Relaxed surfaces of NZr2Au2 (P-3m1)

Miller indices refer to the conventional cell with roughly a = 3.3 Å, c = 8.9 Å. A slab's termination, or an adsorbate's site, needn't be the most stable one. Unless it was free, the lattice is the bulk crystal's, which may come from another functional.

A (0001) slab (2 Au, 1 N and 2 Zr atoms), relaxed in r2SCAN:
5
Lattice="3.3321 0 0 -1.666 2.8856 0 0 0 21.7133" pbc="T T F"
Au 0 1.924 7.542
Zr 1.666 0.962 9.629
N 0 0 10.857
Zr 0 1.924 12.084
Au 1.666 0.962 14.171

A (0001) slab with F added as an adsorbate (8 Au, 1 F, 4 N and 8 Zr atoms), relaxed in r2SCAN with the first 12 atoms held:
21
Lattice="6.6641 0 0 -3.3321 5.7713 0 0 0 21.7133" pbc="T T F"
Au 0 1.924 6.292
Au 3.332 1.924 6.292
Au -1.666 4.809 6.292
Au 1.666 4.809 6.292
Zr 1.666 0.962 8.379
Zr 4.998 0.962 8.379
Zr 0 3.848 8.379
Zr 3.332 3.848 8.379
N 0 0 9.607
N 3.332 0 9.607
N -1.666 2.886 9.607
N 1.666 2.886 9.607
Zr -0.003 1.922 10.809
Zr 3.335 1.922 10.809
Zr 1.666 4.813 10.809
Zr -1.666 4.81 10.908
Au 1.666 1.044 12.909
Au 4.998 0.962 12.899
Au 0.07 3.807 12.909
Au 3.262 3.807 12.909
F 1.666 2.883 14.465

A (0001) slab with F added as an adsorbate (8 Au, 1 F, 4 N and 8 Zr atoms), relaxed in r2SCAN with the first 12 atoms held:
21
Lattice="6.6641 0 0 -3.3321 5.7713 0 0 0 21.7133" pbc="T T F"
Au 0 1.924 6.292
Au 3.332 1.924 6.292
Au -1.666 4.809 6.292
Au 1.666 4.809 6.292
Zr 1.666 0.962 8.379
Zr 4.998 0.962 8.379
Zr 0 3.848 8.379
Zr 3.332 3.848 8.379
N 0 0 9.607
N 3.332 0 9.607
N -1.666 2.886 9.607
N 1.666 2.886 9.607
Zr 0 1.924 10.78
Zr 1.644 4.822 10.849
Zr 3.331 1.897 10.852
Zr -1.643 4.823 10.852
Au 1.571 1.017 12.908
Au 5.088 1.015 12.907
Au -0.001 3.743 12.907
Au 3.333 3.847 12.912
F 0.039 1.901 14.518

A (0001) slab with F added as an adsorbate (8 Au, 1 F, 4 N and 8 Zr atoms), relaxed in r2SCAN with the first 12 atoms held:
21
Lattice="6.6641 0 0 -3.3321 5.7713 0 0 0 21.7133" pbc="T T F"
Au 0 1.924 6.292
Au 3.332 1.924 6.292
Au -1.666 4.809 6.292
Au 1.666 4.809 6.292
Zr 1.666 0.962 8.379
Zr 4.998 0.962 8.379
Zr 0 3.848 8.379
Zr 3.332 3.848 8.379
N 0 0 9.607
N 3.332 0 9.607
N -1.666 2.886 9.607
N 1.666 2.886 9.607
Zr 0.023 1.911 10.837
Zr 3.309 1.911 10.837
Zr -1.666 4.836 10.837
Zr 1.666 4.809 10.806
Au 1.666 0.962 12.924
Au 4.998 0.958 12.906
Au 0.003 3.849 12.906
Au 3.329 3.849 12.906
F 1.666 0.962 14.956
